Computed properties of ZrRuCl6 (P31m)

This crystal was modelled from ZrRuI6 (P31m; itself a constructed crystal) by replacing I by Cl.

Structure relaxed by r2SCAN+rVV10 in our DFT code. Also run on that structure: the hybrid HSE06 (VASP). Relaxed separately: rVV10 (our DFT code).

Computing times, on virtual CPUs of a shared AMD EPYC server
Method | k-points | One run
r2SCAN+rVV10 (our DFT code) | 4×4×4 | 32 s on 1 CPU
r2SCAN+rVV10 (VASP) | 4×4×4 | not given
rVV10 (our DFT code) | 4×4×4 | 20 s on 1 CPU
TPSS (Quantum ESPRESSO) | 4×4×4 | not given
TM (VASP) | 4×4×4 | not given
DD-r2SCANH (VASP) | 2×2×2 | not given
HSE06 (VASP) | 2×2×2 | not given
PBEsol+DMFT (w2dynamics) | 6×6×6 | not given
One run is the wall time to compute the 8-atom cell from scratch, at fixed geometry with those k-points, plus any analysis of its bands, orbitals and charges, which differs between methods. One run of DD-r2SCANH (VASP) leaves out the run for its permittivity. DMFT's k-points and times are for primitive cells, which can have fewer atoms, and one run covers its bands and all the iterations of its loop.

data_ZrRuCl6
_symmetry_space_group_name_H-M 'P31m'
_symmetry_Int_Tables_number 157
_cell_length_a 6.208
_cell_length_b 6.208
_cell_length_c 5.874
_cell_angle_alpha 90
_cell_angle_beta 90
_cell_angle_gamma 120
loop_
_atom_site_label
_atom_site_fract_x
_atom_site_fract_y
_atom_site_fract_z
Zr1 0 0 0.0128
Ru1 0 0 0.5262
Cl1 0 0.6889 0.2827
Cl2 0 0.3183 0.7599

Property | Method and value
Band gap (eV) | r2SCAN+rVV10 gives 1.85, HSE06 gives 3.04, rVV10 gives 1.40
Formation energy (eV/atom) | r2SCAN+rVV10 gives −1.607, rVV10 gives −1.472
Volume per atom (Å³) | r2SCAN+rVV10 gives 24.50, rVV10 gives 24.66
Bulk modulus (GPa) | rVV10 gives 19
Harmonic-mean electron mass (m_e) | r2SCAN+rVV10 gives 2.091, rVV10 gives 2.082
Shear modulus (GPa) | rVV10 gives 9

In r2SCAN+rVV10 the gap is direct; the valence edge is mainly Ru d; the conduction edge is mainly Zr d and Ru d. The hybrid DD-r2SCANH in the program VASP disagrees on the band gap, giving 3.95 eV. LDA in the program GPAW disagrees on the volume per atom, giving 22.58 Å³. Local-orbital rev-vdW-DF2 in the program CP2K has no result, as its relaxation didn't settle in 14 steps. Dynamical mean-field theory (PBEsol+DMFT in w2dynamics; U = 4.8 eV and J = 0.62 eV on Ru d; a static U of 4 eV on Cl p) describes the paramagnet at 600 K. Such results depend on U and J, and a gap is typically 0.6 eV off. The paramagnet is an insulator, whose states are 81% Ru d just below the gap and 20% just above. It has a gap of about 1.9 eV and no large unscreened d moment.

At 0 K, r2SCAN+rVV10 finds no imaginary vibration at the zone centre.